Relaxed surfaces of MnGeNi2 (I4/mmm)

Miller indices refer to the conventional cell with roughly a = 3.8 Å, c = 6.6 Å. A slab's termination, or an adsorbate's site, needn't be the most stable one. Unless it was free, the lattice is the bulk crystal's, which may come from another functional.

A (112) slab (5 Ge, 5 Mn and 10 Ni atoms, net moment 21.8 μB), relaxed in RPBE:
20
Lattice="4.2854 0 0 0 5.5594 0 0 0 22.7424" pbc="T T F"
Mn 2.003 2.78 6.989
Ge 2.003 0 7.073
Ni 4.143 1.334 7.249
Ni 4.143 4.226 7.249
Ni 2.058 1.407 9.231
Ge 4.222 2.78 9.22
Ni 2.058 4.153 9.231
Mn 4.229 0 9.315
Ge 2.482 0 11.371
Ni 0.34 1.419 11.371
Mn 2.482 2.78 11.371
Ni 0.34 4.141 11.371
Mn 0.736 0 13.427
Ni 2.907 1.407 13.511
Ge 0.743 2.78 13.523
Ni 2.907 4.153 13.511
Ni 0.822 1.334 15.494
Ni 0.822 4.226 15.494
Ge 2.962 0 15.669
Mn 2.962 2.78 15.753

A (112) slab with H added as an adsorbate (10 Ge, 1 H, 10 Mn and 20 Ni atoms, net moment 43.3 μB), relaxed in RPBE with the first 24 atoms held:
41
Lattice="4.2854 5.5594 0 -4.2854 5.5594 0 0 0 22.7424" pbc="T T F"
Mn 2.003 2.78 5.739
Mn 2.003 8.339 5.739
Ge -2.283 5.559 5.823
Ge 2.003 5.559 5.823
Ni -0.142 1.334 5.999
Ni -0.142 4.226 5.999
Ni -0.142 6.893 5.999
Ni -0.142 9.785 5.999
Ge -0.064 2.78 7.97
Ni -2.228 4.153 7.981
Ni 2.058 4.153 7.981
Ni -2.228 6.966 7.981
Ni 2.058 6.966 7.981
Ge -0.064 8.339 7.97
Mn -0.056 5.559 8.065
Mn 4.229 5.559 8.065
Ni 0.34 1.419 10.121
Mn -1.803 2.78 10.121
Ni 0.34 4.141 10.121
Ge -1.803 5.559 10.121
Ge 2.482 5.559 10.121
Ni 0.34 6.978 10.121
Mn -1.803 8.339 10.121
Ni 0.34 9.7 10.121
Ge 0.751 2.78 12.218
Mn 0.756 5.547 12.186
Mn -3.529 5.571 12.186
Ni -1.358 4.148 12.266
Ni 2.93 4.145 12.265
Ni -1.355 6.974 12.265
Ni 2.927 6.971 12.266
Ge 0.768 8.339 12.288
Ni 0.918 6.875 14.248
Ni 0.918 9.803 14.248
Ni 0.926 1.389 14.26
Ni 0.926 4.171 14.26
Ge -1.221 5.553 14.395
Ge 3.064 5.566 14.395
Mn -1.261 2.78 14.524
Mn -1.192 8.339 14.542
H 1.105 2.78 15.23

A (112) slab with Cl added as an adsorbate (1 Cl, 10 Ge, 10 Mn and 20 Ni atoms, net moment 43.2 μB), relaxed in RPBE with the first 24 atoms held:
41
Lattice="4.2854 5.5594 0 -4.2854 5.5594 0 0 0 22.7424" pbc="T T F"
Mn 2.003 2.78 5.739
Mn 2.003 8.339 5.739
Ge -2.283 5.559 5.823
Ge 2.003 5.559 5.823
Ni -0.142 1.334 5.999
Ni -0.142 4.226 5.999
Ni -0.142 6.893 5.999
Ni -0.142 9.785 5.999
Ge -0.064 2.78 7.97
Ni -2.228 4.153 7.981
Ni 2.058 4.153 7.981
Ni -2.228 6.966 7.981
Ni 2.058 6.966 7.981
Ge -0.064 8.339 7.97
Mn -0.056 5.559 8.065
Mn 4.229 5.559 8.065
Ni 0.34 1.419 10.121
Mn -1.803 2.78 10.121
Ni 0.34 4.141 10.121
Ge -1.803 5.559 10.121
Ge 2.482 5.559 10.121
Ni 0.34 6.978 10.121
Mn -1.803 8.339 10.121
Ni 0.34 9.7 10.121
Ge 0.772 2.78 12.248
Mn 0.771 5.547 12.182
Mn -3.514 5.572 12.182
Ni -1.345 4.138 12.255
Ni 2.943 4.139 12.286
Ni -1.342 6.979 12.286
Ni 2.94 6.98 12.255
Ge 0.767 8.339 12.259
Ni 1.001 1.307 14.244
Ni 1.001 4.253 14.244
Ni 0.996 6.916 14.232
Ni 0.996 9.762 14.232
Ge -1.142 5.541 14.363
Ge 3.144 5.577 14.363
Mn -1.182 2.78 14.521
Mn -1.112 8.339 14.59
Cl 1.183 2.78 16.17

A (112) slab (10 Ge, 10 Mn and 20 Ni atoms, net moment 43.5 μB), relaxed in RPBE with the first 24 atoms held:
40
Lattice="4.2854 5.5594 0 -4.2854 5.5594 0 0 0 22.7424" pbc="T T F"
Mn 2.003 2.78 5.739
Mn 2.003 8.339 5.739
Ge -2.283 5.559 5.823
Ge 2.003 5.559 5.823
Ni -0.142 1.334 5.999
Ni -0.142 4.226 5.999
Ni -0.142 6.893 5.999
Ni -0.142 9.785 5.999
Ge -0.064 2.78 7.97
Ni -2.228 4.153 7.981
Ni 2.058 4.153 7.981
Ni -2.228 6.966 7.981
Ni 2.058 6.966 7.981
Ge -0.064 8.339 7.97
Mn -0.056 5.559 8.065
Mn 4.229 5.559 8.065
Ni 0.34 1.419 10.121
Mn -1.803 2.78 10.121
Ni 0.34 4.141 10.121
Ge -1.803 5.559 10.121
Ge 2.482 5.559 10.121
Ni 0.34 6.978 10.121
Mn -1.803 8.339 10.121
Ni 0.34 9.7 10.121
Mn -3.556 5.562 12.174
Mn 0.729 5.557 12.174
Ge 0.737 2.78 12.269
Ni -1.387 4.153 12.258
Ni 2.9 4.152 12.257
Ni -1.385 6.966 12.257
Ni 2.898 6.966 12.258
Ge 0.738 8.339 12.274
Ni 0.809 1.336 14.242
Ni 0.809 4.223 14.242
Ni 0.809 6.886 14.238
Ni 0.809 9.792 14.238
Ge -1.335 5.559 14.411
Ge 2.95 5.56 14.411
Mn -1.339 2.78 14.495
Mn -1.329 8.339 14.498
